Relaxed structures: F-43m GaAs(110) on Pnnm RuSb2(110)

4 cells of GaAs(110) on 3 of RuSb2(110), with [1-11] along [1-11]; the film is strained by −1.9% and −2.8% in the plane and +1.5% along its normal. The learned potential PET-MAD placed the film on the substrate, for up to three pairs of terminations. DFT then relaxed up to 6 Å on each side of the interface, with the rest of the substrate held and the rest of the film rigid, and the same atoms of each slab alone.

The interface (48 As, 48 Ga, 30 Ru and 60 Sb atoms), relaxed in r2SCAN+rVV10:
186
Lattice="3.2012 8.9645 0 -9.6037 0 0 0 0 60.48" pbc="T T F"
Sb -6.402 3.891 7.488
Sb -3.2 3.891 7.488
Sb 0.001 3.891 7.488
Sb -4.799 8.887 8.431
Sb -1.598 8.887 8.431
Sb 1.603 8.887 8.431
Ru -8.003 2.451 9.117
Ru -4.802 2.451 9.117
Ru -1.601 2.451 9.117
Ru -6.402 6.933 9.204
Ru -3.201 6.933 9.204
Ru 0 6.933 9.204
Sb -4.798 4.994 10.014
Sb -1.597 4.994 10.014
Sb 1.604 4.994 10.014
Sb -6.401 1.89 11.178
Sb -3.199 1.89 11.178
Sb 0.002 1.89 11.178
Sb -6.402 8.002 11.576
Sb -3.201 8.002 11.576
Sb 0 8.002 11.576
Sb -4.802 4.89 12.844
Sb -1.601 4.89 12.844
Sb 1.601 4.89 12.844
Ru -6.403 2.922 13.629
Ru -3.201 2.922 13.629
Ru 0 2.922 13.629
Ru -4.802 7.405 13.629
Ru -1.601 7.405 13.629
Ru 1.601 7.405 13.629
Sb -8.003 0.955 14.415
Sb -4.802 0.955 14.415
Sb -1.601 0.955 14.415
Sb -6.402 6.853 15.675
Sb -3.201 6.853 15.675
Sb 0 6.853 15.675
Sb -6.403 3.994 16.036
Sb -3.201 3.994 16.036
Sb 0 3.994 16.036
Sb -8.003 0.928 17.296
Sb -4.802 0.928 17.296
Sb -1.601 0.928 17.296
Ru -8.003 3.442 18.081
Ru -4.802 3.442 18.081
Ru -1.601 3.442 18.081
Ru -6.403 7.925 18.081
Ru -3.201 7.925 18.081
Ru 0 7.925 18.081
Sb -4.802 5.957 18.867
Sb -1.601 5.957 18.867
Sb 1.601 5.957 18.867
Sb -6.403 2.891 20.127
Sb -3.201 2.891 20.127
Sb 0 2.891 20.127
Sb -6.403 0.032 20.488
Sb -3.201 0.032 20.488
Sb 0 0.032 20.488
Sb -4.802 5.93 21.748
Sb -1.601 5.93 21.748
Sb 1.601 5.93 21.748
Ru -6.403 3.962 22.533
Ru -3.201 3.962 22.533
Ru 0 3.962 22.533
Ru -4.802 8.445 22.533
Ru -1.601 8.445 22.533
Ru 1.601 8.445 22.533
Sb -8.003 1.994 23.319
Sb -4.802 1.994 23.319
Sb -1.601 1.994 23.319
Sb -3.205 7.879 24.536
Sb 0.026 7.825 24.624
Sb -6.413 7.903 24.559
Sb -6.385 5.041 24.888
Sb -3.277 5.022 24.875
Sb 0.034 4.935 25.055
Sb -7.987 1.937 26.184
Sb -4.757 1.874 26.254
Sb -1.672 1.944 26.269
Ru -0.015 0.002 26.872
Ru -1.894 4.491 26.942
Ru -7.696 4.402 26.958
Ru -4.824 4.451 26.977
Ru -3.248 8.88 26.997
Ru 0.04 8.792 27.172
Sb -1.646 6.941 27.425
Sb -4.856 6.971 27.53
Sb 1.806 6.941 27.958
Sb 0.003 4.295 28.607
Sb -6.34 3.258 28.841
Sb -3.317 4.303 29.089
Ga -6.036 0.499 29.505
As -3.595 0.216 29.919
As -0.255 1.992 30.264
As -3.533 6.669 30.406
Ga -6.102 6.876 30.383
Ga -2.639 2.277 30.684
As -6.787 4.641 30.975
Ga 0.434 4.293 31.105
Ga 0.289 8.048 32.143
As -6.698 0.962 32.221
As 2.726 7.981 32.42
Ga -9.073 1.216 32.487
Ga -2.982 5.665 32.574
As -0.55 5.781 32.635
Ga -5.931 3.2 32.686
As -3.534 3.329 32.665
Ga -6.024 0.088 34.447
As -0.397 8.944 34.422
As -0.352 2.283 34.508
Ga -6.101 6.807 34.471
Ga -2.758 2.217 34.624
As -6.818 4.497 34.551
Ga 0.374 4.58 34.559
As -3.689 6.801 34.568
As -6.823 1.155 36.551
Ga 0.37 1.184 36.551
Ga -6.032 3.425 36.551
As -3.622 3.397 36.551
As -0.421 5.638 36.551
Ga -2.831 5.666 36.551
Ga 0.37 7.908 36.551
As 2.78 7.879 36.551
As -3.622 0.035 38.578
Ga -6.032 0.064 38.578
Ga -2.831 2.305 38.578
As -0.421 2.276 38.578
As -6.823 4.517 38.578
Ga 0.37 4.546 38.578
Ga -6.032 6.787 38.578
As -3.622 6.758 38.578
As -6.823 1.155 40.605
Ga 0.37 1.184 40.605
Ga -6.032 3.425 40.605
As -3.622 3.397 40.605
As -0.421 5.638 40.605
Ga -2.831 5.666 40.605
Ga 0.37 7.908 40.605
As 2.78 7.879 40.605
As -3.622 0.035 42.631
Ga -6.032 0.064 42.632
Ga -2.831 2.305 42.632
As -0.421 2.276 42.631
As -6.823 4.517 42.631
Ga 0.37 4.546 42.632
Ga -6.032 6.787 42.632
As -3.622 6.758 42.631
As -6.823 1.155 44.658
Ga 0.37 1.184 44.659
Ga -6.032 3.425 44.659
As -3.622 3.397 44.658
As -0.421 5.638 44.658
Ga -2.831 5.666 44.659
Ga 0.37 7.908 44.659
As 2.78 7.879 44.658
As -3.622 0.035 46.685
Ga -6.032 0.064 46.685
Ga -2.831 2.305 46.685
As -0.421 2.276 46.685
As -6.823 4.517 46.685
Ga 0.37 4.546 46.685
Ga -6.032 6.787 46.685
As -3.622 6.758 46.685
As -6.807 1.136 48.729
Ga 0.38 1.172 48.689
Ga -6.022 3.413 48.689
As -3.606 3.377 48.729
As -0.405 5.618 48.729
Ga -2.821 5.654 48.689
Ga 0.38 7.895 48.689
As 2.796 7.859 48.729
As -3.624 0.037 50.709
As -0.422 2.278 50.709
As -6.825 4.519 50.709
As -3.624 6.76 50.709
Ga -6.043 0.076 50.827
Ga -2.841 2.317 50.827
Ga 0.36 4.558 50.827
Ga -6.043 6.799 50.827
Ga -8.997 0.845 52.342
Ga -5.795 3.086 52.342
Ga -2.594 5.327 52.342
Ga 0.607 7.568 52.342
As -6.707 0.984 53.027
As -3.505 3.225 53.027
As -0.304 5.466 53.027
As -6.707 7.707 53.027

The strained slab of F-43m GaAs(110) alone (48 As and 48 Ga atoms), relaxed in r2SCAN+rVV10:
96
Lattice="3.2012 8.9645 0 -9.6037 0 0 0 0 35.84" pbc="T T F"
As -0.316 2.085 6.505
As -6.718 4.326 6.505
As -3.517 6.567 6.505
As -0.316 8.808 6.505
Ga -2.605 1.944 7.199
Ga 0.596 4.186 7.199
Ga -5.806 6.427 7.199
Ga -2.605 8.668 7.199
Ga 0.347 1.18 8.704
Ga -6.056 3.421 8.704
Ga -2.854 5.662 8.704
Ga 0.347 7.903 8.704
As -6.836 1.137 8.829
As -3.634 3.378 8.829
As -0.433 5.619 8.829
As 2.768 7.86 8.829
As -0.414 2.233 10.8
As -6.817 4.474 10.8
As -3.616 6.715 10.8
As -0.414 8.957 10.8
Ga -6.033 0.029 10.852
Ga -2.832 2.271 10.852
Ga 0.369 4.512 10.852
Ga -6.033 6.753 10.852
As -6.833 1.133 12.853
Ga 0.36 1.162 12.853
Ga -6.042 3.403 12.853
As -3.632 3.374 12.853
Ga -2.841 5.644 12.853
As -0.43 5.615 12.853
Ga 0.36 7.885 12.853
As 2.771 7.856 12.853
Ga -6.042 0.041 14.88
As -3.632 0.013 14.879
Ga -2.841 2.282 14.88
As -0.43 2.254 14.879
As -6.833 4.495 14.879
Ga 0.36 4.524 14.88
As -3.632 6.736 14.879
Ga -6.042 6.765 14.88
As -6.833 1.133 16.906
Ga 0.36 1.162 16.907
Ga -6.042 3.403 16.907
As -3.632 3.374 16.906
Ga -2.841 5.644 16.907
As -0.43 5.615 16.906
Ga 0.36 7.885 16.907
As 2.771 7.856 16.906
Ga -6.042 0.041 18.933
As -3.632 0.013 18.933
Ga -2.841 2.282 18.933
As -0.43 2.254 18.933
As -6.833 4.495 18.933
Ga 0.36 4.524 18.933
As -3.632 6.736 18.933
Ga -6.042 6.765 18.933
As -6.833 1.133 20.96
Ga 0.36 1.162 20.96
Ga -6.042 3.403 20.96
As -3.632 3.374 20.96
Ga -2.841 5.644 20.96
As -0.43 5.615 20.96
Ga 0.36 7.885 20.96
As 2.771 7.856 20.96
Ga -6.042 0.041 22.987
As -3.632 0.013 22.987
Ga -2.841 2.282 22.987
As -0.43 2.254 22.987
As -6.833 4.495 22.987
Ga 0.36 4.524 22.987
As -3.632 6.736 22.987
Ga -6.042 6.765 22.987
As -6.817 1.113 25.031
Ga 0.37 1.149 24.991
Ga -6.032 3.39 24.991
As -3.616 3.354 25.031
Ga -2.831 5.631 24.991
As -0.415 5.595 25.031
As 2.787 7.837 25.031
Ga 0.37 7.873 24.991
As -3.633 0.014 27.011
As -0.432 2.255 27.011
As -6.835 4.496 27.011
As -3.633 6.738 27.011
Ga -6.052 0.053 27.129
Ga -2.851 2.295 27.129
Ga 0.35 4.536 27.129
Ga -6.052 6.777 27.129
Ga -9.006 0.822 28.643
Ga -5.805 3.063 28.643
Ga -2.604 5.304 28.643
Ga 0.597 7.546 28.643
As -6.717 0.962 29.329
As -3.515 3.203 29.329
As -0.314 5.444 29.329
As -6.717 7.685 29.329
